Relaxed structures from a DFT study of Bi on Ge's site at the I3 (T2) stacking fault on (0001) in Ge (P63/mmc)

They can include metastable forms, forms that only their symmetry keeps from distorting, and reference structures, such as a clean host or a free molecule. Many lattices were held, and may come from another functional. Learned potentials proposed many of the starting structures, and made any amorphous part.

A periodic cell with the fault and a point defect at one site (1 Bi and 191 Ge atoms, charge +1), relaxed in r2SCAN:
192
Lattice="11.9986 -6.9274 0 0 13.8548 0 0 0 26.3789" pbc="T T T"
Ge 6 -3.463 0.02
Ge 10 -3.464 0.02
Ge 0 0 0.02
Ge 4 0 0.021
Ge 8 0 0.02
Ge 2.001 3.464 0.021
Ge 6 3.464 0.021
Ge 9.999 3.464 0.02
Ge 0.001 6.927 0.02
Ge 4 6.928 0.021
Ge 8 6.927 0.02
Ge 2.001 10.392 0.02
Ge 5.999 -3.462 2.489
Ge 10 -3.463 2.488
Ge 0 0 2.49
Ge 4 0 2.491
Ge 8 0 2.49
Ge 2 3.464 2.491
Ge 6 3.464 2.491
Ge 9.998 3.464 2.488
Ge 0.001 6.927 2.488
Ge 4 6.928 2.49
Ge 7.999 6.927 2.488
Ge 2.001 10.392 2.488
Ge 9.997 -5.773 3.314
Ge 3.999 -2.309 3.317
Ge 7.999 -2.311 3.314
Ge 1.999 1.154 3.318
Ge 5.999 1.154 3.318
Ge 10 1.155 3.314
Ge 0 4.618 3.317
Ge 3.999 4.618 3.318
Ge 7.999 4.618 3.317
Ge 1.998 8.083 3.314
Ge 6 8.083 3.314
Ge -0.001 11.544 3.314
Ge 8 -2.314 5.782
Ge 11.997 -2.309 5.787
Ge 1.997 1.153 5.788
Ge 6.001 1.153 5.789
Ge 10.003 1.155 5.782
Ge 3.999 4.621 5.789
Ge 7.999 4.619 5.787
Ge 11.996 4.614 5.782
Ge 1.996 8.086 5.782
Ge 6.002 8.086 5.782
Ge 9.993 8.083 5.782
Ge 3.999 11.544 5.787
Ge 6 -3.462 6.616
Ge 10 -3.465 6.616
Ge 4 0 6.614
Ge 8.008 -0.004 6.601
Ge 1.999 3.465 6.614
Ge 6 3.465 6.613
Ge 9.998 3.463 6.615
Ge 0.002 6.928 6.616
Ge 4 6.938 6.601
Ge 7.998 6.928 6.616
Ge 11.991 6.923 6.601
Ge 1.999 10.393 6.616
Ge 6.002 -3.463 9.089
Ge 9.997 -3.467 9.089
Ge 3.999 -0.013 9.088
Ge 8.02 -0.012 9.068
Ge 1.988 3.471 9.089
Ge 6.01 3.47 9.088
Ge 10 3.461 9.088
Ge 0.001 6.93 9.089
Ge 7.997 6.931 9.089
Ge 11.977 6.915 9.068
Ge 4 6.953 9.068
Ge 1.995 10.391 9.089
Ge 8 -2.313 9.919
Ge 11.989 -2.305 9.917
Ge 1.981 1.144 9.868
Ge 6.016 1.144 9.867
Ge 10.002 1.154 9.919
Ge 3.998 4.639 9.867
Ge 8.005 4.622 9.917
Ge 11.995 4.615 9.919
Ge 1.997 8.085 9.919
Ge 6 8.085 9.919
Ge 9.994 8.081 9.919
Ge 3.998 11.536 9.917
Ge 1.81 1.045 12.302
Ge 6.191 1.044 12.301
Ge 4 4.839 12.301
Ge 8.023 -2.327 12.371
Ge 11.996 -2.307 12.368
Ge 10.029 1.144 12.372
Ge 8.002 4.62 12.367
Ge 11.975 4.599 12.371
Ge 1.996 8.112 12.371
Ge 6.006 8.113 12.372
Ge 9.971 8.071 12.371
Ge 3.999 11.542 12.368
Ge 8 -4.618 13.216
Ge 11.941 -4.608 13.22
Ge 6.018 -1.209 13.219
Ge 10.002 -1.156 13.214
Bi 4 2.309 13.218
Ge 8.056 2.319 13.219
Ge 1.962 5.817 13.219
Ge 6.036 5.818 13.219
Ge 9.995 5.77 13.214
Ge 0 9.237 13.216
Ge 4 9.24 13.214
Ge 1.979 12.646 13.22
Ge 7.999 -4.619 15.692
Ge 11.989 -4.615 15.697
Ge 6.001 -1.165 15.696
Ge 9.998 -1.155 15.689
Ge 8.008 2.312 15.696
Ge 1.992 5.779 15.696
Ge 6.007 5.779 15.696
Ge 9.999 5.773 15.689
Ge 0 9.236 15.692
Ge 3.999 9.235 15.689
Ge 1.998 12.69 15.696
Ge 4 2.309 15.931
Ge 8.005 -2.311 16.524
Ge 11.995 -2.306 16.524
Ge 10.004 1.151 16.524
Ge 8.004 4.621 16.524
Ge 11.994 4.616 16.524
Ge 2.001 8.088 16.524
Ge 6 8.088 16.524
Ge 9.995 8.079 16.524
Ge 4 11.541 16.524
Ge 1.959 1.131 16.56
Ge 6.042 1.13 16.559
Ge 4 4.667 16.559
Ge 8 -2.311 18.977
Ge 11.997 -2.309 18.977
Ge 1.985 1.145 19.007
Ge 6.013 1.145 19.006
Ge 10 1.153 18.976
Ge 3.999 4.634 19.006
Ge 8 4.618 18.977
Ge 11.996 4.616 18.976
Ge 1.999 8.083 18.976
Ge 5.999 8.083 18.976
Ge 9.996 8.08 18.976
Ge 3.999 11.543 18.977
Ge 6.001 -3.463 19.802
Ge 9.999 -3.466 19.801
Ge 4 -0.004 19.805
Ge 8.013 -0.008 19.817
Ge 1.997 3.465 19.805
Ge 6.003 3.465 19.805
Ge 9.999 3.461 19.801
Ge 0.002 6.928 19.802
Ge 4 6.943 19.817
Ge 7.997 6.928 19.801
Ge 11.985 6.919 19.817
Ge 1.998 10.392 19.801
Ge 6.001 -3.463 22.275
Ge 10 -3.465 22.274
Ge 4.001 -0.001 22.278
Ge 8.005 -0.003 22.285
Ge 2 3.464 22.278
Ge 6.001 3.464 22.277
Ge 9.999 3.463 22.274
Ge 0.002 6.927 22.275
Ge 4 6.933 22.285
Ge 7.999 6.927 22.274
Ge 11.995 6.925 22.285
Ge 2 10.392 22.274
Ge 8 -2.313 23.106
Ge 1.999 1.153 23.103
Ge 6.001 1.153 23.103
Ge 10.002 1.155 23.106
Ge -0.001 4.618 23.103
Ge 4 4.619 23.103
Ge 8 4.618 23.102
Ge 1.998 8.084 23.106
Ge 6.001 8.084 23.106
Ge 9.996 8.082 23.105
Ge -0.001 11.542 23.105
Ge 3.999 11.544 23.103
Ge 9.998 -5.773 25.574
Ge 3.999 -2.309 25.572
Ge 7.999 -2.311 25.574
Ge 1.999 1.154 25.573
Ge 5.999 1.154 25.573
Ge 10 1.154 25.574
Ge 0 4.618 25.572
Ge 3.999 4.618 25.573
Ge 7.999 4.618 25.572
Ge 1.999 8.082 25.574
Ge 6 8.083 25.574
Ge -0.001 11.544 25.574

A periodic cell with the fault and a point defect at one site (1 Bi and 191 Ge atoms, charge +1), relaxed in r2SCAN:
192
Lattice="11.9986 -6.9274 0 0 13.8548 0 0 0 26.3789" pbc="T T T"
Ge 6.001 -3.464 0.018
Ge 10 -3.463 0.015
Ge 0.002 0 0.019
Ge 4.001 0 0.019
Ge 8.001 0 0.018
Ge 2.001 3.464 0.019
Ge 6.001 3.464 0.015
Ge 10 3.464 0.018
Ge 0.002 6.928 0.018
Ge 4.001 6.928 0.018
Ge 8 6.927 0.018
Ge 2.001 10.391 0.015
Ge 6.002 -3.465 2.486
Ge 9.998 -3.462 2.483
Ge 0.001 0 2.489
Ge 4.002 0 2.489
Ge 8.002 0 2.486
Ge 2.001 3.465 2.489
Ge 6.003 3.465 2.483
Ge 9.999 3.463 2.486
Ge 0.001 6.93 2.487
Ge 4.001 6.93 2.486
Ge 7.999 6.927 2.486
Ge 2.001 10.389 2.483
Ge 9.996 -5.771 3.309
Ge 7.999 -2.309 3.315
Ge 11.996 -2.307 3.308
Ge 2 1.154 3.316
Ge 6.003 1.156 3.309
Ge 9.999 1.154 3.317
Ge 4.003 4.62 3.308
Ge 8 4.618 3.316
Ge 2 8.081 3.315
Ge 6 8.081 3.317
Ge 0.001 11.541 3.309
Ge 4 11.541 3.308
Ge 7.999 -2.309 5.786
Ge 11.991 -2.303 5.776
Ge 2.001 1.154 5.788
Ge 6.009 1.158 5.776
Ge 9.999 1.154 5.788
Ge 4.007 4.625 5.776
Ge 8 4.618 5.786
Ge 11.997 4.608 5.776
Ge 2 8.081 5.786
Ge 5.999 8.081 5.788
Ge 9.989 8.085 5.776
Ge 4.002 11.535 5.776
Ge 6.002 -3.465 6.616
Ge 9.999 -3.463 6.613
Ge 4.015 -0.008 6.586
Ge 8.002 -0.001 6.617
Ge 2.001 3.48 6.586
Ge 6.001 3.464 6.613
Ge 9.998 3.463 6.617
Ge 0 6.929 6.616
Ge 4.001 6.93 6.617
Ge 7.998 6.927 6.617
Ge 11.986 6.92 6.586
Ge 2.001 10.39 6.614
Ge 9.99 -3.459 9.087
Ge 4.044 -0.026 9.055
Ge 8.003 -0.001 9.09
Ge 2 3.514 9.055
Ge 6.008 3.468 9.087
Ge 9.997 3.461 9.09
Ge -0.001 6.93 9.09
Ge 4.001 6.93 9.09
Ge 7.996 6.927 9.09
Ge 11.955 6.902 9.054
Ge 2 10.38 9.087
Ge 6.001 10.388 9.09
Ge 2 1.154 9.682
Ge 9.989 -5.764 9.918
Ge 7.993 -2.307 9.925
Ge 11.985 -2.307 9.918
Ge 6.008 1.163 9.918
Ge 9.999 1.154 9.923
Ge 4.011 4.621 9.918
Ge 8.004 4.621 9.925
Ge 1.999 8.074 9.925
Ge 5.999 8.081 9.922
Ge 0.003 11.533 9.918
Ge 3.995 11.532 9.918
Ge 7.998 -2.309 12.378
Ge 11.983 -2.255 12.371
Ge 6.056 1.142 12.371
Bi 2 1.154 12.37
Ge 9.999 1.154 12.374
Ge 8.002 4.62 12.378
Ge 11.961 4.576 12.371
Ge 4.018 4.673 12.371
Ge 2 8.08 12.378
Ge 6 8.082 12.373
Ge 9.944 8.069 12.37
Ge 4.039 11.504 12.371
Ge 6.004 -1.157 13.226
Ge 9.978 -1.136 13.218
Ge 8.026 2.317 13.218
Ge 11.992 2.281 13.218
Ge 2 5.777 13.226
Ge 6.02 5.792 13.218
Ge 9.995 5.77 13.226
Ge 4.005 9.208 13.218
Ge 7.971 9.244 13.218
Ge 11.81 -4.51 13.29
Ge 4.188 2.418 13.291
Ge 2 12.481 13.29
Ge 11.975 -4.605 15.748
Ge 6 -1.155 15.702
Ge 9.994 -1.151 15.695
Ge 4.024 2.322 15.748
Ge 8.005 2.311 15.695
Ge 11.997 2.302 15.695
Ge 2 5.773 15.702
Ge 6.004 5.777 15.695
Ge 9.999 5.772 15.702
Ge 4.001 9.23 15.695
Ge 7.993 9.238 15.695
Ge 2 12.672 15.748
Ge 8.001 -2.31 16.525
Ge 11.995 -2.29 16.541
Ge 6.019 1.148 16.541
Ge 2.001 1.154 16.506
Ge 10 1.155 16.528
Ge 4.005 4.638 16.541
Ge 7.999 4.618 16.525
Ge 11.985 4.605 16.541
Ge 2.001 8.083 16.525
Ge 6 8.082 16.528
Ge 9.981 8.076 16.541
Ge 4.015 11.532 16.541
Ge 7.999 -2.31 18.977
Ge 11.996 -2.303 18.988
Ge 1.999 1.153 18.967
Ge 6.006 1.151 18.988
Ge 9.998 1.154 18.979
Ge 4.001 4.625 18.988
Ge 7.998 4.617 18.977
Ge 11.992 4.612 18.988
Ge 1.999 8.082 18.977
Ge 5.999 8.081 18.979
Ge 9.991 8.079 18.988
Ge 4.004 11.539 18.988
Ge 6.005 -3.467 19.807
Ge 9.998 -3.464 19.804
Ge 4.001 -0.001 19.797
Ge 8.004 -0.004 19.808
Ge 2 3.464 19.797
Ge 6.001 3.464 19.804
Ge 9.994 3.461 19.808
Ge 0.001 6.933 19.807
Ge 3.999 6.933 19.808
Ge 7.994 6.924 19.808
Ge 2 10.389 19.804
Ge -0.001 13.854 19.798
Ge 6.002 -3.464 22.277
Ge 10 -3.464 22.275
Ge 0.002 0.001 22.272
Ge 3.999 0.001 22.271
Ge 8.002 -0.001 22.278
Ge 2.001 3.462 22.271
Ge 6.001 3.464 22.275
Ge 9.998 3.463 22.278
Ge 0.001 6.929 22.278
Ge 4 6.929 22.278
Ge 7.999 6.926 22.278
Ge 2.001 10.391 22.275
Ge 9.999 -5.774 23.1
Ge 4 -2.309 23.1
Ge 8 -2.31 23.103
Ge 2 1.154 23.101
Ge 5.999 1.153 23.1
Ge 9.999 1.154 23.104
Ge 0.001 4.618 23.1
Ge 3.999 4.618 23.1
Ge 7.998 4.617 23.103
Ge 2 8.082 23.103
Ge 5.999 8.082 23.104
Ge 0 11.546 23.1
Ge 9.999 -5.774 25.57
Ge 4 -2.309 25.57
Ge 8 -2.309 25.571
Ge 2 1.154 25.571
Ge 5.999 1.153 25.57
Ge 9.999 1.154 25.572
Ge 0.001 4.618 25.57
Ge 3.999 4.618 25.57
Ge 7.999 4.618 25.571
Ge 2 8.082 25.571
Ge 6 8.082 25.572
Ge 0 11.546 25.57

A periodic cell with the fault and a point defect at one site (1 Bi and 191 Ge atoms, charge +1), relaxed in r2SCAN:
192
Lattice="11.9986 -6.9274 0 0 13.8548 0 0 0 26.3789" pbc="T T T"
Ge 6.002 -3.463 0.011
Ge 9.999 -3.462 0.011
Ge 0.003 0.002 0.019
Ge 4 0.002 0.018
Ge 8.002 0.001 0.011
Ge 2.002 3.464 0.018
Ge 6.002 3.466 0.009
Ge 9.999 3.464 0.012
Ge 0.001 6.93 0.011
Ge 4.001 6.93 0.012
Ge 8 6.928 0.012
Ge 2.001 10.39 0.011
Ge 6.005 -3.465 2.479
Ge 9.997 -3.46 2.478
Ge 0 0 2.491
Ge 4.003 0 2.49
Ge 8.005 -0.001 2.479
Ge 2.002 3.467 2.49
Ge 6.006 3.467 2.476
Ge 9.998 3.463 2.48
Ge 0.002 6.933 2.48
Ge 4.002 6.932 2.48
Ge 7.998 6.926 2.48
Ge 2.002 10.387 2.478
Ge 9.993 -5.769 3.303
Ge 7.998 -2.307 3.313
Ge 11.994 -2.303 3.302
Ge 2.001 1.155 3.324
Ge 6.007 1.159 3.301
Ge 10 1.155 3.311
Ge 4.007 4.623 3.301
Ge 8.002 4.619 3.313
Ge 2.001 8.081 3.313
Ge 6.001 8.082 3.311
Ge 0.001 11.539 3.302
Ge 4.002 11.538 3.301
Ge 7.998 -2.308 5.784
Ge 11.984 -2.296 5.768
Ge 2.001 1.155 5.806
Ge 6.018 1.161 5.767
Ge 10 1.155 5.781
Ge 4.015 4.631 5.768
Ge 8.001 4.619 5.784
Ge 11.996 4.599 5.768
Ge 2.001 8.08 5.784
Ge 6 8.082 5.781
Ge 9.981 8.089 5.769
Ge 4.004 11.526 5.767
Ge 6.005 -3.467 6.618
Ge 9.999 -3.462 6.612
Ge 4.026 -0.014 6.567
Ge 8.006 0 6.618
Ge 2.001 3.493 6.567
Ge 6.001 3.464 6.611
Ge 9.997 3.46 6.618
Ge 0 6.934 6.618
Ge 4.003 6.933 6.618
Ge 7.995 6.926 6.618
Ge 11.976 6.914 6.567
Ge 2.002 10.39 6.611
Ge 4.188 -0.111 9.021
Ge 1.999 3.682 9.021
Ge 11.81 6.818 9.02
Ge 9.994 -3.462 9.084
Ge 8.027 -0.008 9.093
Ge 11.992 0.028 9.093
Ge 9.978 3.444 9.093
Ge 6.003 3.465 9.084
Ge 7.972 6.919 9.093
Ge 4.007 6.955 9.093
Ge 2 10.386 9.084
Ge 6.02 10.371 9.092
Ge 7.999 -2.31 9.931
Ge 11.959 -2.268 9.939
Bi 1.999 1.154 9.938
Ge 6.054 1.166 9.939
Ge 9.999 1.154 9.935
Ge 7.997 4.616 9.931
Ge 11.981 4.563 9.939
Ge 4.038 4.659 9.939
Ge 2 8.082 9.931
Ge 5.999 8.081 9.935
Ge 9.943 8.094 9.939
Ge 4.016 11.49 9.939
Ge 4.012 -2.313 12.392
Ge 8.004 -2.312 12.384
Ge 6.008 1.146 12.392
Ge 9.999 1.154 12.386
Ge 0.003 4.63 12.392
Ge 3.997 4.629 12.392
Ge 7.995 4.615 12.384
Ge 11.987 4.614 12.392
Ge 2 8.087 12.384
Ge 6 8.081 12.386
Ge 9.99 8.073 12.392
Ge 2 1.154 12.625
Ge 6.007 -1.16 13.223
Ge 9.996 -1.153 13.219
Ge 8.002 2.309 13.219
Ge 11.997 2.304 13.219
Ge 2 5.781 13.223
Ge 6.001 5.774 13.219
Ge 9.991 5.767 13.223
Ge 4 9.232 13.22
Ge 7.995 9.237 13.22
Ge 11.954 -4.594 13.256
Ge 4.041 2.332 13.256
Ge 1.999 12.649 13.256
Ge 7.996 -4.618 15.696
Ge 11.983 -4.611 15.727
Ge 5.998 -1.155 15.7
Ge 9.995 -1.154 15.696
Ge 4.013 2.316 15.728
Ge 8.001 2.31 15.696
Ge 1.999 5.771 15.7
Ge 6.001 5.773 15.696
Ge 9.999 5.772 15.7
Ge 0 9.233 15.696
Ge 3.999 9.232 15.696
Ge 1.999 12.682 15.728
Ge 7.999 -2.31 16.523
Ge 11.995 -2.299 16.533
Ge 1.999 1.154 16.519
Ge 6.01 1.151 16.532
Ge 9.999 1.154 16.521
Ge 4.003 4.628 16.533
Ge 8 4.618 16.523
Ge 11.991 4.61 16.533
Ge 2 8.081 16.523
Ge 6 8.081 16.521
Ge 9.988 8.079 16.533
Ge 4.008 11.537 16.532
Ge 7.998 -2.31 18.975
Ge 11.997 -2.306 18.981
Ge 1.999 1.154 18.973
Ge 6.002 1.152 18.981
Ge 9.998 1.153 18.973
Ge 3.999 4.621 18.981
Ge 7.998 4.617 18.974
Ge 11.994 4.615 18.982
Ge 1.998 8.081 18.975
Ge 5.998 8.081 18.973
Ge 9.994 8.079 18.982
Ge 4.002 11.542 18.981
Ge 9.998 -3.464 19.799
Ge 0 -0.001 19.798
Ge 4 -0.001 19.797
Ge 8.002 -0.002 19.8
Ge 2 3.463 19.797
Ge 6 3.464 19.799
Ge 9.996 3.461 19.8
Ge -0.001 6.93 19.801
Ge 4 6.93 19.8
Ge 7.996 6.925 19.8
Ge 2 10.389 19.799
Ge 6.001 10.388 19.801
Ge 6.001 -3.463 22.271
Ge 10 -3.463 22.271
Ge 0.001 0.001 22.27
Ge 4 0.001 22.269
Ge 8.001 0 22.27
Ge 2.001 3.464 22.269
Ge 6.001 3.465 22.271
Ge 9.999 3.464 22.271
Ge 0.001 6.928 22.272
Ge 4.001 6.929 22.271
Ge 8 6.928 22.271
Ge 2.001 10.392 22.271
Ge 9.999 -5.774 23.098
Ge 4 -2.308 23.097
Ge 7.999 -2.309 23.096
Ge 2 1.155 23.098
Ge 5.999 1.154 23.096
Ge 9.999 1.154 23.096
Ge 0.001 4.618 23.098
Ge 3.999 4.619 23.097
Ge 7.999 4.619 23.096
Ge 2 8.082 23.096
Ge 5.999 8.082 23.097
Ge -0.001 11.546 23.098
Ge 10 -5.773 25.568
Ge 4 -2.308 25.567
Ge 7.999 -2.308 25.564
Ge 2 1.155 25.568
Ge 5.999 1.155 25.566
Ge 9.999 1.155 25.564
Ge 0.001 4.619 25.568
Ge 3.999 4.619 25.567
Ge 8 4.619 25.563
Ge 2 8.082 25.564
Ge 6 8.082 25.564
Ge 0.001 11.547 25.568

A periodic cell with the fault and a point defect at one site (1 Bi and 191 Ge atoms, charge +1), relaxed in r2SCAN:
192
Lattice="11.9986 -6.9274 0 0 13.8548 0 0 0 26.3789" pbc="T T T"
Ge 6.001 -3.461 0.013
Ge 10 -3.457 0.007
Ge 0.001 0.003 0.014
Ge 4.004 0.001 0.007
Ge 8 0.003 0.014
Ge 2.001 3.47 0.007
Ge 6 3.466 0.013
Ge 9.997 3.465 0.007
Ge 0.001 6.931 0.013
Ge 4.001 6.93 0.014
Ge 7.997 6.929 0.007
Ge 2.004 10.392 0.007
Ge 6 -3.461 2.484
Ge 9.997 -3.451 2.475
Ge 0.001 0.003 2.486
Ge 4.011 0 2.475
Ge 8 0.002 2.484
Ge 2.003 3.476 2.474
Ge 6.001 3.466 2.484
Ge 9.992 3.459 2.474
Ge 0.001 6.929 2.484
Ge 4.001 6.93 2.485
Ge 7.99 6.927 2.475
Ge 2.008 10.387 2.475
Ge 9.985 -5.763 3.285
Ge 3.999 -2.307 3.312
Ge 7.997 -2.306 3.313
Ge 2.013 1.164 3.285
Ge 6.002 1.158 3.313
Ge 9.999 1.154 3.313
Ge 0 4.619 3.312
Ge 4.002 4.622 3.313
Ge 8 4.62 3.312
Ge 2 8.081 3.313
Ge 5.997 8.085 3.313
Ge 0 11.532 3.285
Ge 9.958 -5.749 5.751
Ge 4.003 -2.311 5.783
Ge 7.994 -2.305 5.785
Ge 9.998 1.149 5.784
Ge 2.041 1.179 5.752
Ge 6.004 1.157 5.785
Ge 0 4.623 5.783
Ge 4.004 4.622 5.784
Ge 7.995 4.617 5.783
Ge 2 8.077 5.785
Ge 5.994 8.084 5.785
Ge 0 11.498 5.752
Ge 0 0.001 6.391
Ge 6.001 -3.464 6.621
Ge 9.998 -3.453 6.617
Ge 4.01 -0.003 6.616
Ge 8 0.001 6.623
Ge 2.002 3.474 6.616
Ge 5.999 3.464 6.621
Ge 9.992 3.458 6.616
Ge 0.001 6.929 6.621
Ge 4 6.928 6.623
Ge 7.991 6.925 6.617
Ge 2.008 10.385 6.616
Ge 9.979 -3.41 9.09
Ge 4.057 -0.012 9.09
Ge 7.998 -0.002 9.095
Ge 9.961 3.417 9.09
Ge 2.019 3.517 9.09
Ge 6.003 3.464 9.094
Ge -0.001 6.922 9.094
Ge 3.998 6.926 9.095
Ge 7.941 6.916 9.09
Bi 11.997 6.925 9.098
Ge 2.037 10.346 9.09
Ge 5.996 10.391 9.094
Ge 7.974 -2.293 9.938
Ge 9.993 1.122 9.938
Ge 6.026 1.164 9.938
Ge 0 4.621 9.942
Ge 4.023 4.635 9.938
Ge 7.995 4.614 9.942
Ge 2.003 8.05 9.938
Ge 5.969 8.091 9.938
Ge 4.003 11.542 9.942
Ge 2.191 1.263 10.009
Ge 9.805 8.192 10.009
Ge -0.001 11.321 10.009
Ge 7.997 -2.308 12.391
Ge 9.998 1.149 12.391
Ge 2.018 1.163 12.443
Ge 6.004 1.153 12.391
Ge 0.001 4.625 12.392
Ge 4.003 4.619 12.391
Ge 7.992 4.612 12.392
Ge 2.002 8.076 12.391
Ge 5.996 8.08 12.391
Ge 9.981 8.09 12.443
Ge 0.001 11.523 12.443
Ge 4.008 11.539 12.392
Ge 6 -1.153 13.221
Ge 9.995 -1.158 13.221
Ge 0 2.32 13.221
Ge 4.021 2.319 13.243
Ge 8.001 2.304 13.221
Ge 2.004 5.77 13.221
Ge 5.998 5.774 13.221
Ge 9.987 5.764 13.221
Ge 0 9.209 13.243
Ge 3.997 9.231 13.221
Ge 7.977 9.246 13.243
Ge 2.011 12.691 13.221
Ge 5.998 -1.155 15.697
Ge 9.998 -1.159 15.697
Ge 0 2.308 15.699
Ge 4.008 2.312 15.714
Ge 8.001 2.307 15.697
Ge 2.001 5.769 15.697
Ge 6 5.773 15.697
Ge 9.998 5.77 15.699
Ge 0 9.225 15.714
Ge 3.997 9.235 15.697
Ge 7.99 9.239 15.714
Ge 2.001 12.698 15.699
Ge 9.997 -5.773 16.52
Ge 4.001 -2.311 16.521
Ge 7.998 -2.305 16.527
Ge 9.996 1.149 16.527
Ge 2.003 1.154 16.521
Ge 6.006 1.152 16.527
Ge 0.001 4.618 16.521
Ge 4.002 4.622 16.527
Ge 7.999 4.616 16.521
Ge 2.004 8.076 16.527
Ge 5.994 8.079 16.527
Ge 0.001 11.542 16.52
Ge 9.999 -5.774 18.972
Ge 3.999 -2.31 18.972
Ge 7.998 -2.308 18.976
Ge 1.999 1.153 18.972
Ge 6.001 1.153 18.976
Ge 9.997 1.152 18.976
Ge 0 4.617 18.972
Ge 4 4.62 18.976
Ge 7.999 4.618 18.972
Ge 2.001 8.08 18.976
Ge 5.997 8.08 18.976
Ge 0 11.545 18.972
Ge 5.999 -3.464 19.795
Ge 9.999 -3.464 19.795
Ge 0 0 19.796
Ge 4 0 19.795
Ge 8 0 19.801
Ge 2.001 3.463 19.795
Ge 6 3.464 19.795
Ge 9.999 3.463 19.795
Ge 0 6.927 19.795
Ge 4 6.927 19.801
Ge 7.999 6.927 19.795
Ge 2 10.39 19.795
Ge 6.001 -3.462 22.266
Ge 10 -3.462 22.267
Ge 0.001 0.002 22.269
Ge 4.001 0.002 22.267
Ge 8.001 0.002 22.271
Ge 2.002 3.465 22.267
Ge 6.001 3.466 22.266
Ge 10.001 3.465 22.267
Ge 0.002 6.929 22.266
Ge 4.001 6.929 22.271
Ge 8.001 6.93 22.267
Ge 2.001 10.393 22.267
Ge 9.999 -5.771 23.096
Ge 4 -2.308 23.092
Ge 7.999 -2.308 23.094
Ge 2 1.156 23.095
Ge 6 1.157 23.094
Ge 10 1.156 23.094
Ge 0.001 4.62 23.092
Ge 4.001 4.619 23.094
Ge 7.999 4.62 23.092
Ge 2 8.083 23.094
Ge 6 8.084 23.094
Ge 0 11.547 23.095
Ge 9.998 -5.77 25.566
Ge 4.002 -2.308 25.561
Ge 7.998 -2.306 25.563
Ge 2.001 1.157 25.566
Ge 6.001 1.158 25.563
Ge 9.999 1.155 25.563
Ge 0 4.623 25.56
Ge 4.001 4.622 25.563
Ge 7.997 4.619 25.561
Ge 2 8.082 25.563
Ge 5.998 8.085 25.563
Ge 0 11.547 25.566
